Relaxed surfaces of HfNiAl (P-62m)

Miller indices refer to the conventional cell with roughly a = 6.8 Å, c = 3.4 Å. A slab's termination, or an adsorbate's site, needn't be the most stable one. Unless it was free, the lattice is the bulk crystal's, which may come from another functional.

A (11-21) slab (15 Al, 15 Hf and 15 Ni atoms), relaxed in r2SCAN with the first 13 atoms held:
45
Lattice="7.649 0 0 -1.5176 7.4969 0 0 0 25.8975" pbc="T T F"
Ni 3.076 3.761 11.132
Al 4.607 5.634 11.134
Ni 6.9 2.202 12.342
Ni 0.789 7.2 12.342
Hf 4.884 0.438 12.564
Hf -0.54 4.873 12.564
Al 4.607 3.299 12.947
Al 2.32 5.17 12.947
Hf 1.828 2.235 13.109
Al 0.014 0.017 13.555
Ni 4.614 5.641 13.553
Ni 3.845 1.584 14.764
Ni 0.789 4.083 14.764
Ni 5.386 3.292 7.685
Ni 2.158 5.932 7.685
Hf 3.996 1.044 7.873
Hf 0.23 4.124 7.873
Al 6.906 1.279 7.97
Al -0.117 7.023 7.97
Hf 4.811 5.883 8.386
Al 3.019 3.692 8.537
Ni 1.506 1.842 8.693
Ni 5.337 0.308 9.906
Ni -0.757 5.292 9.906
Hf 5.577 2.958 10.115
Hf 1.793 6.053 10.115
Hf 0.289 0.354 10.643
Al 3.045 1.424 10.552
Al 0.792 3.267 10.552
Hf 6.437 2.328 15.009
Hf 1.004 6.771 15.009
Al 6.151 5.22 15.354
Al 3.896 7.064 15.354
Hf 3.4 4.157 15.524
Al 1.581 1.933 15.934
Ni 0.062 0.076 16.021
Ni 5.347 3.468 17.166
Ni 2.338 5.929 17.166
Hf 4.06 1.115 17.354
Hf 0.288 4.2 17.354
Hf 4.911 6.005 17.833
Al 6.859 1.488 17.933
Al 0.098 7.018 17.933
Ni 1.571 1.921 18.219
Al 3.065 3.748 18.337

A (11-20) slab (9 Al, 9 Hf and 9 Ni atoms), relaxed in r2SCAN with the first 9 atoms held:
27
Lattice="3.4298 0 0 0 11.8419 0 0 0 24.3965" pbc="T T F"
Al 1.715 5.921 10.918
Hf 0 3.503 11.229
Hf 0 8.339 11.229
Hf 0 0 11.998
Ni 1.715 1.974 12.625
Ni 0 5.921 12.625
Ni 1.715 9.868 12.625
Al 1.715 4.443 13.478
Al 1.715 7.399 13.478
Al 1.715 0 7.485
Hf 0 2.421 7.944
Hf 0 9.421 7.944
Hf 0 5.921 8.637
Ni 1.715 3.946 9.14
Ni 1.715 7.896 9.14
Ni 0 0 9.269
Al 1.715 1.477 10.084
Al 1.715 10.365 10.084
Al 1.715 0 14.356
Hf 0 2.456 14.681
Hf 0 9.386 14.681
Hf 0 5.921 15.433
Ni 1.715 3.924 15.924
Ni 1.715 7.918 15.924
Ni 0 0 16.108
Al 1.715 1.521 16.806
Al 1.715 10.321 16.806

A (0001) slab (9 Al, 9 Hf and 9 Ni atoms), relaxed in r2SCAN with the first 9 atoms held:
27
Lattice="6.8369 0 0 -3.4185 5.9209 0 0 0 23.5745" pbc="T T F"
Ni 0 0 10.93
Hf 2.792 0 10.93
Hf -1.396 2.418 10.93
Hf 2.022 3.503 10.93
Al 5.131 0 12.645
Al 0.853 1.478 12.645
Ni 3.418 1.974 12.645
Ni 0 3.947 12.645
Al -2.565 4.443 12.645
Ni 0 0 7.457
Hf 2.743 0 7.592
Hf -1.371 2.375 7.592
Hf 2.047 3.545 7.592
Ni 3.418 1.974 9.1
Ni 0 3.947 9.1
Al 5.15 0 9.178
Al 0.844 1.461 9.178
Al -2.575 4.46 9.178
Ni 0 0 14.405
Hf 2.777 0 14.385
Hf -1.389 2.405 14.385
Hf 2.03 3.516 14.385
Ni 3.418 1.974 15.954
Ni 0 3.947 15.954
Al 5.077 0 16.074
Al 0.88 1.524 16.074
Al -2.539 4.397 16.074

A (20-21) slab (15 Al, 15 Hf and 15 Ni atoms), relaxed in r2SCAN with the first 16 atoms held:
45
Lattice="6.8369 0 0 3.4185 9.0615 0 0 0 25.4956" pbc="T T F"
Al 5.131 6.491 11.272
Ni 6.837 1.315 12.019
Hf 5.441 3.613 11.982
Al 4.272 0.991 12.395
Al 7.69 5.525 12.391
Ni 6.837 7.789 12.393
Hf 9.629 7.789 12.393
Hf 2.022 2.904 12.804
Ni 3.418 5.201 12.766
Al 1.712 0.026 13.513
Hf 5.441 6.209 14.223
Ni 6.837 3.912 14.26
Ni 3.418 1.324 14.634
Hf 6.21 1.324 14.634
Al 4.272 3.588 14.636
Al 7.69 8.122 14.632
Al 0.906 0.13 7.749
Hf 8.781 7.361 7.727
Al 7.656 4.664 7.796
Ni 3.31 5.076 7.774
Ni 6.908 2.323 7.953
Hf 2.777 2.421 8.031
Hf 5.458 6.664 8.362
Ni 6.791 8.934 8.403
Al 5.175 3.788 8.893
Hf 5.473 0.926 9.678
Ni 3.408 7.656 9.749
Al 7.657 2.886 10.142
Ni 6.826 5.145 10.126
Hf 2.805 5.103 10.162
Al 7.667 7.399 10.235
Ni 3.405 2.532 10.483
Hf 1.991 0.264 10.551
Hf 8.895 5.525 14.994
Ni 3.426 7.861 15.034
Al 1.775 2.689 15.882
Hf 5.454 8.867 16.42
Ni 6.844 6.557 16.55
Hf 6.207 3.988 16.759
Ni 3.544 4.087 16.823
Ni 6.763 1.384 17.015
Al 4.255 1.782 17.036
Al 4.305 6.319 17.017
Hf 8.826 8.211 17.122
Al 8.667 5.362 17.798
